Relaxed structures: P63/mmc NiAs(10-11) on Pnnm InS(100)

6 cells of NiAs(10-11) on 3 of InS(100), with [1-210] along [010]; the film is strained by +0.7% and −0.8% in the plane and +0.2% along its normal. The learned potential PET-MAD placed the film on the substrate, for up to three pairs of terminations. DFT then relaxed up to 6 Å on each side of the interface, with the rest of the substrate held and the rest of the film rigid, and the same atoms of each slab alone.

The strained slab of P63/mmc NiAs(10-11) alone (60 As and 60 Ni atoms), relaxed in r2SCAN+rVV10:
120
Lattice="0 10.6999 0 -11.8632 0 0 0 0 25.6" pbc="T T F"
Ni -11.795 0.362 7.003
Ni -5.861 2.149 7.006
Ni -11.796 3.93 7.001
Ni -5.861 5.712 7.007
Ni -11.793 7.498 7.005
Ni -5.863 9.279 7.003
As -9.621 0.364 7.365
As -3.687 2.147 7.363
As -9.622 3.93 7.366
As -3.688 5.714 7.363
As -9.619 7.497 7.363
As -3.689 9.28 7.365
Ni -2.288 0.364 7.924
Ni -8.22 2.147 7.924
Ni -2.287 3.931 7.925
Ni -8.22 5.714 7.924
Ni -2.288 7.497 7.924
Ni -8.219 9.281 7.924
As -6.69 0.364 8.044
As -0.758 2.147 8.044
As -6.693 3.93 8.047
As -0.758 5.714 8.045
As -6.691 7.496 8.046
As -0.76 9.28 8.046
Ni -4.477 0.363 9.06
Ni -10.408 2.146 9.062
Ni -4.479 3.929 9.057
Ni -10.409 5.713 9.061
Ni -4.477 7.496 9.059
Ni -10.41 9.279 9.059
As -2.372 0.363 10.262
As -8.302 2.146 10.262
As -2.374 3.929 10.262
As -8.303 5.713 10.262
As -2.372 7.496 10.262
As -8.305 9.279 10.262
Ni -6.633 0.362 10.442
Ni -0.702 2.147 10.442
Ni -6.632 3.93 10.444
Ni -0.702 5.712 10.442
Ni -6.633 7.497 10.443
Ni -0.701 9.28 10.443
As -10.917 0.363 10.607
As -4.986 2.146 10.607
As -10.918 3.93 10.608
As -4.985 5.713 10.607
As -10.918 7.496 10.608
As -4.985 9.279 10.607
Ni -8.778 0.362 11.773
Ni -2.847 2.145 11.773
Ni -8.779 3.929 11.773
Ni -2.847 5.712 11.773
Ni -8.778 7.495 11.773
Ni -2.847 9.279 11.773
As -6.604 0.363 12.847
As -0.672 2.147 12.847
As -6.604 3.93 12.847
As -0.672 5.713 12.847
As -6.604 7.496 12.847
As -0.672 9.28 12.847
Ni -10.912 0.362 13.075
Ni -4.981 2.146 13.075
Ni -10.912 3.929 13.075
Ni -4.981 5.712 13.075
Ni -10.912 7.496 13.075
Ni -4.981 9.279 13.075
As -3.356 0.362 13.3
As -9.288 2.145 13.3
As -3.356 3.929 13.3
As -9.288 5.712 13.3
As -3.356 7.495 13.3
As -9.288 9.278 13.3
Ni -1.194 0.364 14.335
Ni -7.125 2.147 14.335
Ni -1.194 3.93 14.335
Ni -7.125 5.714 14.335
Ni -1.194 7.497 14.335
Ni -7.125 9.28 14.335
As -10.91 0.361 15.549
As -4.979 2.144 15.549
As -10.91 3.928 15.549
As -4.979 5.711 15.549
As -10.91 7.494 15.549
As -4.979 9.277 15.549
Ni -3.31 0.364 15.727
Ni -9.242 2.148 15.727
Ni -3.31 3.931 15.727
Ni -9.242 5.715 15.727
Ni -3.31 7.498 15.727
Ni -9.242 9.281 15.727
As -7.593 0.363 15.846
As -1.662 2.146 15.846
As -7.593 3.93 15.846
As -1.662 5.713 15.846
As -7.593 7.496 15.846
As -1.662 9.28 15.846
Ni -5.498 0.361 17.067
Ni -11.43 2.144 17.067
Ni -5.498 3.928 17.067
Ni -11.43 5.711 17.067
Ni -5.498 7.495 17.067
Ni -11.43 9.278 17.067
Ni -7.782 0.352 18.1
Ni -1.851 2.135 18.1
Ni -7.782 3.919 18.1
Ni -1.851 5.702 18.1
Ni -7.782 7.486 18.1
Ni -1.851 9.269 18.1
As -3.337 0.353 18.169
As -9.268 2.136 18.169
As -3.337 3.919 18.169
As -9.268 5.703 18.169
As -3.337 7.486 18.169
As -9.268 9.269 18.169
As -0.298 0.357 18.578
As -6.23 2.14 18.578
As -0.298 3.924 18.578
As -6.23 5.707 18.578
As -0.298 7.49 18.578
As -6.23 9.274 18.578

The interface (60 As, 60 In, 60 Ni and 60 S atoms), relaxed in r2SCAN+rVV10:
240
Lattice="0 10.6999 0 -11.8632 0 0 0 0 51.2" pbc="T T F"
S -11.859 6.6 6.857
S -7.904 6.6 6.857
S -3.95 6.6 6.857
In -9.881 6.918 8.19
In -5.927 6.918 8.19
In -1.973 6.918 8.19
S -9.882 9.19 9.342
S -5.928 9.19 9.342
S -1.973 9.19 9.342
In -9.892 4.712 10.056
In -5.937 4.712 10.056
In -1.983 4.712 10.056
In -11.86 9.355 10.899
In -7.905 9.355 10.899
In -3.951 9.355 10.899
S -7.915 3.404 11.06
S -3.96 3.404 11.06
S -0.006 3.404 11.06
S -11.858 6.921 11.717
S -7.904 6.921 11.717
S -3.949 6.921 11.717
In -7.91 1.146 12.196
In -3.955 1.146 12.196
In -0.001 1.146 12.196
In -9.881 6.64 13.329
In -5.926 6.64 13.329
In -1.972 6.64 13.329
S -9.886 1.636 13.758
S -5.932 1.636 13.758
S -1.977 1.636 13.758
S -9.886 9.064 13.927
S -5.932 9.064 13.927
S -1.977 9.064 13.927
In -9.886 4.075 14.403
In -5.932 4.075 14.403
In -1.977 4.075 14.403
In -7.909 9.425 15.527
In -3.954 9.425 15.527
In 0 9.425 15.527
S -7.909 3.714 16.002
S -3.954 3.714 16.002
S 0 3.714 16.002
S -7.909 6.986 16.171
S -3.954 6.986 16.171
S 0 6.986 16.171
In -7.909 1.275 16.647
In -3.954 1.275 16.647
In 0 1.275 16.647
In -9.886 6.625 17.77
In -5.932 6.625 17.77
In -1.977 6.625 17.77
S -9.886 1.636 18.246
S -5.932 1.636 18.246
S -1.977 1.636 18.246
S -9.886 9.064 18.415
S -5.932 9.064 18.415
S -1.977 9.064 18.415
In -9.886 4.075 18.89
In -5.932 4.075 18.89
In -1.977 4.075 18.89
In -7.909 9.425 20.014
In -3.954 9.425 20.014
In 0 9.425 20.014
S -7.909 3.714 20.49
S -3.954 3.714 20.49
S 0 3.714 20.49
S -7.909 6.986 20.659
S -3.954 6.986 20.659
S 0 6.986 20.659
In -7.909 1.275 21.134
In -3.954 1.275 21.134
In 0 1.275 21.134
In -9.886 6.625 22.258
In -5.932 6.625 22.258
In -1.977 6.625 22.258
S -9.886 1.636 22.733
S -5.932 1.636 22.733
S -1.977 1.636 22.733
S -9.886 9.064 22.903
S -5.932 9.064 22.903
S -1.977 9.064 22.903
In -9.886 4.075 23.378
In -5.932 4.075 23.378
In -1.977 4.075 23.378
In -7.909 9.425 24.502
In -3.954 9.425 24.502
In 0 9.425 24.502
S 0 3.746 24.95
S -7.906 3.717 24.953
S -3.95 3.726 24.952
In -11.855 1.29 25.52
S -3.996 7.142 25.497
S -7.937 7.155 25.495
In -7.866 1.266 25.56
In -3.941 1.28 25.577
S -0.062 7.222 25.628
In -9.895 6.605 27.034
S -9.879 1.474 27.103
S -1.944 1.493 27.149
In -5.97 6.575 27.073
In -2.08 6.56 27.054
S -5.909 1.516 27.159
In -9.776 3.975 27.784
In -1.942 3.959 27.937
In -5.948 3.966 28.006
S -6.11 8.426 28.702
S -11.721 3.689 29.308
S -10.044 7.729 29.274
S -2.225 7.68 29.322
S -7.963 3.564 29.416
S -3.928 3.595 29.413
In -7.872 0.861 29.495
In -11.816 1.169 29.608
In -3.848 0.967 29.698
In -0.223 9.069 29.925
In -4.258 8.893 30.422
In -7.997 8.706 30.582
S -5.889 1.647 31.13
S -1.831 1.903 31.124
S -9.894 0.981 31.351
As -6.72 0.041 32.679
As -0.917 5.445 32.75
As -6.604 7.223 32.674
As -0.393 8.906 32.69
As -6.788 3.772 32.837
As -9.126 5.497 32.96
Ni -5.043 9.054 32.963
As -0.739 1.828 33.066
Ni -10.877 0.161 33.206
Ni -5.043 1.846 33.215
Ni -5.109 5.402 33.185
As -3.604 7.186 33.225
As -9.499 8.807 33.224
As -3.521 0.067 33.324
As -9.507 2.257 33.264
As -3.585 3.674 33.296
Ni -10.913 4.143 33.315
Ni -10.924 6.884 33.271
Ni -7.36 1.899 34.233
Ni -1.41 7.318 34.185
Ni -1.365 10.566 34.244
Ni -1.418 3.654 34.312
Ni -7.253 8.731 34.416
Ni -7.273 5.551 34.483
As -5.062 8.96 35.353
As -11.131 0.042 35.516
As -5.18 1.853 35.481
As -11.141 3.639 35.544
Ni -9.551 5.399 35.496
As -5.138 5.412 35.49
As -11.152 7.194 35.511
Ni -3.509 0.074 35.706
Ni -9.45 1.732 35.702
Ni -3.529 3.683 35.721
Ni -3.501 7.137 35.687
Ni -9.479 9.023 35.682
As -7.738 0.018 35.776
As -1.806 5.452 35.807
As -1.937 1.846 35.897
As -7.851 3.647 35.851
As -1.938 8.953 35.909
As -7.986 7.183 35.991
Ni -5.673 0.044 37.009
Ni -11.617 1.838 37.025
Ni -5.691 3.613 37.02
Ni -5.705 7.231 36.984
Ni -11.621 8.957 37.024
Ni -11.577 5.419 37.073
As -3.514 0.06 38.102
As -9.445 1.843 38.102
As -3.514 3.627 38.102
As -9.445 5.41 38.102
As -3.514 7.193 38.102
As -9.445 8.977 38.102
Ni -7.822 0.059 38.33
Ni -1.89 1.843 38.33
Ni -7.822 3.626 38.33
Ni -1.89 5.409 38.33
Ni -7.822 7.192 38.33
Ni -1.89 8.976 38.33
As -0.266 0.059 38.555
As -6.198 1.842 38.555
As -0.266 3.625 38.555
As -6.198 5.409 38.555
As -0.266 7.192 38.555
As -6.198 8.975 38.555
Ni -9.96 0.059 39.654
Ni -4.028 1.843 39.654
Ni -9.96 3.626 39.654
Ni -4.028 5.409 39.654
Ni -9.96 7.192 39.654
Ni -4.028 8.976 39.654
As -7.806 0.06 40.769
As -1.875 1.843 40.769
As -7.806 3.626 40.769
As -1.875 5.41 40.769
As -7.806 7.193 40.769
As -1.875 8.976 40.769
Ni -0.244 0.06 40.966
Ni -6.176 1.843 40.966
Ni -0.244 3.627 40.966
Ni -6.176 5.41 40.966
Ni -0.244 7.193 40.966
Ni -6.176 8.977 40.966
As -4.504 0.059 41.133
As -10.435 1.842 41.133
As -4.504 3.626 41.133
As -10.435 5.409 41.133
As -4.504 7.192 41.133
As -10.435 8.976 41.133
Ni -2.399 0.061 42.313
Ni -8.331 1.845 42.313
Ni -2.399 3.628 42.313
Ni -8.331 5.411 42.313
Ni -2.399 7.195 42.313
Ni -8.331 8.978 42.313
As -0.183 0.057 43.356
As -6.114 1.84 43.356
As -0.183 3.623 43.356
As -6.114 5.407 43.356
As -0.183 7.19 43.356
As -6.114 8.973 43.356
Ni -4.58 0.056 43.469
Ni -10.512 1.839 43.469
Ni -4.58 3.622 43.469
Ni -10.512 5.406 43.469
Ni -4.58 7.189 43.469
Ni -10.512 8.972 43.469
As -9.102 0.057 44.003
As -3.171 1.84 44.003
As -9.102 3.623 44.003
As -3.171 5.407 44.003
As -9.102 7.19 44.003
As -3.171 8.973 44.003
Ni -6.935 0.057 44.396
Ni -1.003 1.841 44.396
Ni -6.935 3.624 44.396
Ni -1.003 5.407 44.396
Ni -6.935 7.19 44.396
Ni -1.003 8.974 44.396

The strained slab of P63/mmc NiAs(10-11) alone (60 As and 60 Ni atoms), relaxed in r2SCAN+rVV10:
120
Lattice="0 10.6999 0 -11.8632 0 0 0 0 25.6" pbc="T T F"
As -0.407 1.907 7.003
As -6.338 3.583 7.003
As -6.34 7.255 7.005
As -0.407 8.935 7.004
As -6.876 0.07 7.142
As -0.945 5.42 7.142
As -3.243 0.07 7.208
As -9.175 5.42 7.208
Ni -5.006 1.469 7.521
As -9.563 2.035 7.462
As -3.631 3.455 7.463
Ni -10.938 4.021 7.521
Ni -10.937 6.819 7.521
As -3.631 7.385 7.462
As -9.563 8.805 7.463
Ni -5.006 9.371 7.521
Ni -10.868 0.071 7.581
Ni -4.936 5.42 7.581
Ni -1.318 0.065 8.548
Ni -7.29 2.005 8.524
Ni -1.359 3.485 8.524
Ni -7.25 5.416 8.548
Ni -1.359 7.356 8.524
Ni -7.29 8.835 8.524
Ni -3.591 0.07 9.7
As -5.168 1.879 9.744
As -11.099 3.609 9.743
Ni -9.523 5.42 9.7
As -11.1 7.229 9.743
As -5.167 8.959 9.743
As -11.161 0.068 9.819
As -5.23 5.418 9.819
Ni -9.467 1.778 9.878
Ni -3.535 3.709 9.879
Ni -3.536 7.128 9.878
Ni -9.467 9.059 9.88
As -7.736 0.069 9.969
As -1.804 5.419 9.969
As -1.958 1.825 10.088
As -7.893 3.662 10.091
As -7.89 7.175 10.088
As -1.962 9.012 10.09
Ni -5.643 0.068 11.267
Ni -11.616 1.871 11.272
Ni -5.685 3.615 11.272
Ni -11.575 5.418 11.267
Ni -5.684 7.221 11.272
Ni -11.617 8.965 11.271
As -3.507 0.069 12.316
As -9.439 1.853 12.316
As -3.507 3.636 12.316
As -9.439 5.419 12.316
As -3.507 7.203 12.316
As -9.439 8.986 12.316
Ni -7.816 0.068 12.543
Ni -1.884 1.852 12.543
Ni -7.816 3.635 12.543
Ni -1.884 5.418 12.543
Ni -7.816 7.202 12.543
Ni -1.884 8.985 12.543
As -0.26 0.068 12.768
As -6.191 1.851 12.768
As -0.26 3.635 12.768
As -6.191 5.418 12.768
As -0.26 7.201 12.768
As -6.191 8.985 12.768
Ni -9.953 0.068 13.867
Ni -4.021 1.852 13.867
Ni -9.953 3.635 13.867
Ni -4.021 5.418 13.867
Ni -9.953 7.202 13.867
Ni -4.021 8.985 13.867
As -7.8 0.069 14.983
As -1.868 1.852 14.983
As -7.8 3.635 14.983
As -1.868 5.419 14.983
As -7.8 7.202 14.983
As -1.868 8.985 14.983
Ni -0.238 0.069 15.179
Ni -6.169 1.853 15.179
Ni -0.238 3.636 15.179
Ni -6.169 5.419 15.179
Ni -0.238 7.203 15.179
Ni -6.169 8.986 15.179
As -4.497 0.068 15.346
As -10.429 1.851 15.346
As -4.497 3.635 15.346
As -10.429 5.418 15.346
As -4.497 7.202 15.346
As -10.429 8.985 15.346
Ni -2.393 0.071 16.527
Ni -8.324 1.854 16.527
Ni -2.393 3.637 16.527
Ni -8.324 5.421 16.527
Ni -2.393 7.204 16.527
Ni -8.324 8.987 16.527
As -0.176 0.066 17.569
As -6.108 1.849 17.569
As -0.176 3.633 17.569
As -6.108 5.416 17.569
As -0.176 7.199 17.569
As -6.108 8.982 17.569
Ni -4.574 0.065 17.682
Ni -10.505 1.848 17.682
Ni -4.574 3.631 17.682
Ni -10.505 5.415 17.682
Ni -4.574 7.198 17.682
Ni -10.505 8.981 17.682
As -9.096 0.066 18.216
As -3.164 1.849 18.216
As -9.096 3.633 18.216
As -3.164 5.416 18.216
As -9.096 7.199 18.216
As -3.164 8.983 18.216
Ni -6.928 0.066 18.61
Ni -0.997 1.85 18.61
Ni -6.928 3.633 18.61
Ni -0.997 5.416 18.61
Ni -6.928 7.2 18.61
Ni -0.997 8.983 18.61
